Relaxed structures from a DFT study of In on Si's site next to interstitial Li in Si (Fd-3m)

They can include metastable forms, forms that only their symmetry keeps from distorting, and reference structures, such as a clean host or a free molecule. Many lattices were held, and may come from another functional. Learned potentials proposed many of the starting structures, and made any amorphous part.

A supercell with the defect (1 In, 1 Li and 215 Si atoms), relaxed in r2SCAN:
217
Lattice="16.3327 0 0 0 0 16.3327 0 -16.3327 0" pbc="T T T"
Si 0.7 -15.658 0.706
Si 6.125 -15.653 0.682
Si 11.573 -15.657 0.675
Si 3.408 -12.928 0.686
Si 8.848 -12.933 0.679
Si 14.286 -12.911 0.706
Si 0.683 -10.203 0.687
Si 6.125 -10.21 0.683
Si 11.567 -10.208 0.682
Si 3.401 -7.486 0.683
Si 8.843 -7.491 0.684
Si 14.291 -7.486 0.682
Si 0.678 -4.762 0.679
Si 6.12 -4.768 0.684
Si 11.567 -4.806 0.723
Si 3.403 -2.043 0.682
Si 8.804 -2.044 0.723
Si 14.286 -2.037 0.675
Si 4.767 -14.29 2.043
Si 10.212 -14.295 2.037
Si 15.654 -14.289 2.044
Si 2.043 -11.568 2.043
Si 7.487 -11.571 2.04
Si 4.764 -8.847 2.042
Si 10.206 -8.85 2.043
Si 15.653 -8.843 2.043
Si 2.039 -6.124 2.04
Si 7.485 -6.126 2.043
Si 4.761 -3.405 2.043
Si 10.203 -3.408 2.048
Si 15.649 -3.399 2.037
Si 12.929 -0.682 2.042
Si 12.929 -11.554 2.057
Si 12.929 -6.151 2.068
Si 2.057 -0.682 2.057
Si 7.459 -0.681 2.068
Si 3.41 -15.651 3.409
Si 8.846 -15.653 3.403
Si 14.291 -15.653 3.402
Si 0.682 -12.929 3.403
Si 6.125 -12.93 3.402
Si 11.567 -12.93 3.402
Si 3.403 -10.208 3.403
Si 8.844 -10.21 3.402
Si 14.292 -10.201 3.409
Si 0.681 -7.485 3.402
Si 6.124 -7.487 3.404
Si 11.564 -7.5 3.416
Si 3.401 -4.767 3.402
Si 8.843 -4.768 3.408
Si 14.291 -4.765 3.403
Si 0.681 -2.044 3.402
Si 6.111 -2.047 3.416
Si 11.567 -2.044 3.403
Si 2.045 -14.288 4.762
Si 7.485 -14.29 4.76
Si 12.93 -14.291 4.761
Si 4.765 -11.568 4.762
Si 10.206 -11.569 4.762
Si 15.656 -11.566 4.762
Si 2.043 -8.845 4.762
Si 7.486 -8.847 4.764
Si 12.931 -8.848 4.765
Si 4.764 -6.125 4.764
Si 10.206 -6.127 4.766
Si 15.653 -6.126 4.76
Si 2.042 -3.405 4.762
Si 7.484 -3.405 4.766
Si 12.929 -3.404 4.763
Si 4.763 -0.68 4.765
Si 10.206 -0.682 4.763
Si 15.653 -0.681 4.761
Si 0.683 -15.652 6.118
Si 6.119 -15.651 6.118
Si 11.568 -15.652 6.122
Si 3.404 -12.929 6.124
Si 8.841 -12.928 6.12
Si 14.291 -12.928 6.118
Si 0.682 -10.207 6.124
Si 6.124 -10.208 6.125
Si 11.564 -10.197 6.114
Si 3.403 -7.486 6.125
Si 8.844 -7.486 6.127
Si 14.292 -7.492 6.117
Si 0.683 -4.77 6.12
Si 6.125 -4.767 6.127
Si 11.567 -4.766 6.125
Si 3.414 -2.047 6.114
Si 8.845 -2.043 6.125
Si 14.292 -2.042 6.122
Si 4.766 -14.288 7.483
Si 10.195 -14.295 7.475
Si 15.659 -14.284 7.479
Si 2.046 -11.565 7.482
Si 7.485 -11.568 7.485
Si 12.936 -11.542 7.459
Si 4.765 -8.846 7.485
Si 10.206 -8.845 7.486
Si 15.656 -8.845 7.483
Si 2.043 -6.126 7.485
Si 7.487 -6.124 7.488
Si 12.929 -6.14 7.471
Si 4.766 -3.405 7.486
Si 10.21 -3.401 7.487
Si 15.648 -3.415 7.475
Si 2.069 -0.675 7.459
Si 7.471 -0.682 7.471
Si 12.924 -0.687 7.482
Si 3.409 -15.652 8.844
Si 8.822 -15.658 8.827
Si 14.293 -15.65 8.828
Si 0.684 -12.926 8.843
Si 6.124 -12.929 8.846
Si 11.539 -12.873 8.789
Si 3.404 -10.207 8.846
Si 8.841 -10.203 8.844
Si 14.291 -10.201 8.844
Si 0.682 -7.486 8.846
Si 6.125 -7.485 8.846
Si 11.567 -7.486 8.847
Si 3.408 -4.77 8.845
Si 8.848 -4.762 8.85
Si 14.286 -4.789 8.827
Si 0.738 -2.071 8.79
Si 6.125 -2.044 8.847
Si 11.568 -2.042 8.853
Si 12.882 -14.218 10.135
Si 15.725 -0.729 10.135
Si 2.049 -14.284 10.201
Si 7.483 -14.289 10.206
Si 4.766 -11.566 10.205
Si 10.195 -11.558 10.212
Si 15.659 -11.562 10.201
Si 2.045 -8.845 10.204
Si 7.485 -8.844 10.207
Si 12.93 -8.844 10.207
Si 4.767 -6.126 10.207
Si 10.212 -6.12 10.212
Si 15.654 -6.128 10.206
Si 2.053 -3.415 10.212
Si 7.491 -3.399 10.211
Si 12.946 -3.424 10.181
Si 4.767 -0.681 10.207
Si 10.186 -0.665 10.181
Si 11.497 -15.569 11.486
Si 14.375 -2.114 11.485
Si 0.699 -15.651 11.567
Si 6.126 -15.653 11.569
Li 14.261 -15.683 11.6
Si 3.409 -12.928 11.569
Si 8.822 -12.91 11.574
Si 14.293 -12.911 11.567
Si 0.683 -10.201 11.569
Si 6.119 -10.201 11.568
Si 11.568 -10.205 11.568
Si 3.41 -7.492 11.568
Si 8.846 -7.486 11.569
Si 14.291 -7.485 11.569
Si 0.7 -4.789 11.574
Si 6.125 -4.765 11.569
Si 11.573 -4.758 11.574
Si 3.406 -2.043 11.568
Si 8.853 -2.037 11.574
Si 4.767 -14.291 12.93
Si 10.186 -14.264 12.914
Si 7.471 -11.554 12.931
Si 12.924 -11.566 12.936
Si 2.069 -11.542 12.924
Si 4.763 -8.848 12.93
Si 10.206 -8.846 12.931
Si 15.653 -8.844 12.93
Si 7.459 -6.151 12.931
Si 2.057 -6.14 12.931
Si 12.929 -6.126 12.931
Si 10.152 -3.458 12.942
Si 4.765 -3.404 12.931
Si 15.679 -3.424 12.915
Si 2.045 -0.687 12.936
Si 7.485 -0.682 12.931
Si 15.725 -14.218 12.979
In 12.816 -0.795 13.044
Si 3.406 -15.652 14.292
Si 8.853 -15.657 14.287
Si 0.738 -12.873 14.321
Si 6.125 -12.93 14.294
Si 11.568 -12.936 14.292
Si 3.414 -10.197 14.296
Si 8.845 -10.208 14.293
Si 14.292 -10.205 14.292
Si 0.681 -7.486 14.294
Si 6.111 -7.499 14.296
Si 11.567 -7.486 14.293
Si 3.403 -4.766 14.293
Si 8.804 -4.806 14.294
Si 14.286 -4.758 14.287
Si 0.675 -2.042 14.292
Si 6.124 -2.044 14.293
Si 14.375 -15.569 14.363
Si 11.393 -2.217 14.467
Si 7.491 -14.295 15.648
Si 15.649 -6.12 15.648
Si 2.053 -14.295 15.665
Si 12.946 -14.264 15.674
Si 4.766 -11.569 15.654
Si 10.21 -11.57 15.651
Si 15.648 -11.558 15.665
Si 2.042 -8.845 15.654
Si 7.484 -8.85 15.655
Si 12.929 -8.846 15.654
Si 4.761 -6.127 15.655
Si 10.203 -6.131 15.657
Si 12.918 -3.458 15.708
Si 2.04 -3.401 15.651
Si 7.479 -3.408 15.657
Si 4.765 -0.682 15.654
Si 10.152 -0.692 15.708
Si 15.679 -0.665 15.674
